Relaxed surfaces of SCu2Cl (P-3m1)

Miller indices refer to the conventional cell with roughly a = 3.8 Å, c = 12.2 Å. A slab's termination, or an adsorbate's site, needn't be the most stable one. Unless it was free, the lattice is the bulk crystal's, which may come from another functional.

A (0001) slab (2 Cl, 4 Cu and 2 S atoms), relaxed in r2SCAN:
8
Lattice="3.7182 0 0 -1.8591 3.22 0 0 0 23.3975" pbc="T T F"
Cl 0 2.147 7.067
Cu 1.859 1.073 7.923
S 1.859 1.073 10.142
Cu 0 2.147 10.842
Cu 1.859 1.073 12.556
S 0 2.147 13.255
Cu 0 2.147 15.475
Cl 1.859 1.073 16.331
